Relaxed structures: P-62m TaN(10-11) on Pm-3m YZn(110)

2 cells of TaN(10-11) on 3 of YZn(110), with [1-210] along [1-10]; the film is strained by −0.4% and −3.2% in the plane and +1.3% along its normal. The learned potential PET-MAD placed the film on the substrate, for up to three pairs of terminations. DFT then relaxed up to 6 Å on each side of the interface, with the rest of the substrate held and the rest of the film rigid, and the same atoms of each slab alone.

The interface (30 N, 30 Ta, 15 Y and 15 Zn atoms), relaxed in r2SCAN+rVV10:
90
Lattice="0 5.0246 0 -10.6588 0 0 0 0 38.4" pbc="T T F"
Zn -8.884 2.506 7.538
Zn -5.332 2.506 7.538
Zn -1.779 2.506 7.538
Y -7.109 5.019 7.483
Y -3.556 5.019 7.483
Y -0.003 5.019 7.483
Zn -8.879 5.024 9.928
Zn -5.326 5.024 9.928
Zn -1.773 5.024 9.928
Y -10.655 2.509 9.979
Y -7.102 2.509 9.979
Y -3.549 2.509 9.979
Y -7.106 0 12.47
Y -3.553 0 12.47
Y 0 0 12.47
Zn -8.882 2.512 12.47
Zn -5.329 2.512 12.47
Zn -1.777 2.512 12.47
Zn -8.955 0.027 14.889
Y -7.106 2.535 14.9
Zn -5.246 5.02 14.872
Y -10.626 2.514 15.03
Y -3.59 2.507 15.043
Zn -1.793 4.962 14.955
Y -7.085 0.059 17.192
Zn -1.799 2.498 17.389
Y -0.069 5.02 17.504
Y -3.369 0.034 17.699
Zn -8.92 2.528 17.653
Zn -5.253 2.699 17.915
N -1.824 3.747 19.046
N -7.222 1.026 19.231
Ta -0.16 2.609 19.738
Ta -5.529 0.048 19.816
Ta -3.385 2.646 20.025
Ta -8.781 0.084 20.086
N -3.467 0.635 20.114
N -8.784 3.106 20.18
Ta -1.447 0.152 20.511
Ta -6.792 2.588 20.517
N -10.237 1.077 21.134
N -4.88 3.538 21.109
N -0.406 3.62 21.61
N -5.732 1.085 21.652
Ta -3.915 0.098 22.162
Ta -9.26 2.62 22.183
Ta -7.217 0.109 22.602
N -1.898 0.632 22.598
Ta -1.882 2.637 22.568
N -7.224 3.129 22.597
Ta -10.527 0.107 22.999
Ta -5.192 2.611 22.994
N -8.71 1.076 23.57
N -3.373 3.585 23.557
N -4.179 1.083 24.085
N -9.509 3.602 24.092
Ta -2.37 0.096 24.642
Ta -7.701 2.608 24.644
Ta -5.66 0.117 25.053
N -0.355 0.633 25.057
Ta -0.33 2.63 25.053
N -5.684 3.145 25.057
Ta -8.962 0.1 25.473
Ta -3.633 2.612 25.473
N -7.145 1.064 26.03
N -1.815 3.576 26.03
N -2.631 1.068 26.557
N -7.96 3.58 26.557
Ta -0.821 0.099 27.126
Ta -6.15 2.611 27.126
N -9.449 0.623 27.533
N -4.12 3.135 27.533
Ta -4.094 0.108 27.552
Ta -9.424 2.62 27.552
Ta -7.424 0.097 27.941
Ta -2.094 2.61 27.941
N -5.612 1.063 28.496
N -0.283 3.575 28.496
N -1.111 1.051 29.021
N -6.441 3.563 29.021
Ta -9.842 0.116 29.599
Ta -4.513 2.629 29.599
Ta -2.667 0.127 30.007
Ta -7.996 2.639 30.007
N -7.841 0.654 30.087
N -2.512 3.166 30.087
Ta -5.802 0.117 30.293
Ta -0.472 2.629 30.293
N -4.169 1.032 30.911
N -9.498 3.544 30.911

The strained slab of P-62m TaN(10-11) alone (30 N and 30 Ta atoms), relaxed in r2SCAN+rVV10:
60
Lattice="0 5.0246 0 -10.6588 0 0 0 0 25.6" pbc="T T F"
N -7.193 1.078 6.968
N -1.863 3.59 6.968
Ta -5.563 0.157 7.544
Ta -0.234 2.669 7.544
N -3.492 0.676 7.831
N -8.822 3.188 7.831
Ta -8.695 0.156 7.885
Ta -3.366 2.668 7.885
Ta -1.477 0.157 8.239
Ta -6.807 2.67 8.239
N -10.23 1.094 8.864
N -4.901 3.606 8.864
N -5.746 1.109 9.363
N -0.417 3.622 9.363
Ta -3.92 0.131 9.911
Ta -9.25 2.643 9.911
Ta -7.225 0.133 10.333
N -1.891 0.644 10.333
Ta -1.896 2.646 10.333
N -7.22 3.156 10.333
Ta -10.53 0.13 10.739
Ta -5.201 2.643 10.739
N -8.715 1.102 11.309
N -3.386 3.614 11.309
N -4.184 1.11 11.825
N -9.514 3.622 11.825
Ta -2.374 0.12 12.383
Ta -7.703 2.632 12.383
Ta -5.662 0.14 12.796
N -0.357 0.655 12.8
Ta -0.333 2.652 12.796
N -5.686 3.168 12.8
Ta -8.964 0.122 13.216
Ta -3.635 2.635 13.216
N -7.147 1.087 13.773
N -1.818 3.599 13.773
N -2.633 1.091 14.3
N -7.963 3.603 14.3
Ta -0.823 0.121 14.869
Ta -6.152 2.634 14.869
Ta -4.096 0.131 15.295
N -9.451 0.645 15.276
Ta -9.426 2.643 15.295
N -4.122 3.158 15.276
Ta -7.426 0.12 15.684
Ta -2.096 2.632 15.684
N -5.614 1.086 16.239
N -0.285 3.598 16.239
N -1.113 1.073 16.763
N -6.443 3.586 16.763
Ta -9.845 0.139 17.341
Ta -4.515 2.651 17.341
Ta -2.669 0.15 17.75
N -7.844 0.676 17.83
Ta -7.998 2.662 17.75
N -2.514 3.189 17.83
Ta -5.804 0.139 18.036
Ta -0.475 2.652 18.036
N -4.171 1.054 18.654
N -9.501 3.567 18.654
